Relaxed crystal structures

MnTi4S8 (P-3m1), relaxed in r2SCAN+rVV10:
{"group": "P-3m1", "cell": {"a": 3.449, "c": 23.124}, "sites": [["Mn", "1a", 0, 0, 0], ["Ti", "2c", 0, 0, 0.1327], ["Ti", "2c", 0, 0, 0.3768], ["S", "2d", "1/3", "2/3", 0.0654], ["S", "2d", "1/3", "2/3", 0.3164], ["S", "2d", "1/3", "2/3", 0.5632], ["S", "2d", "1/3", "2/3", 0.8099]]}

VWSe4 (P-6m2), relaxed in r2SCAN+rVV10:
{"group": "P-6m2", "cell": {"a": 3.314, "c": 12.994}, "sites": [["V", "1a", 0, 0, 0], ["W", "1d", "1/3", "2/3", 0.5], ["Se", "2g", 0, 0, 0.3722], ["Se", "2h", "1/3", "2/3", 0.1221]]}

VWSe4 (Pmmn), relaxed in r2SCAN+rVV10:
{"group": "Pmmn", "origin": 2, "cell": {"a": 3.304, "b": 12.961, "c": 5.764}, "sites": [["V", "2a", 0.25, 0.25, 0.9277], ["W", "2b", 0.25, 0.75, 0.5928], ["Se", "4e", 0.25, 0.3743, 0.5874], ["Se", "4e", 0.25, 0.8762, 0.9225]]}

GdCuBr (P-3m1), relaxed in r2SCAN+rVV10:
{"group": "P-3m1", "cell": {"a": 4.004, "c": 10.761}, "sites": [["Gd", "2c", 0, 0, 0.1818], ["Cu", "2d", "1/3", "2/3", 0.0071], ["Br", "2d", "1/3", "2/3", 0.6441]]}
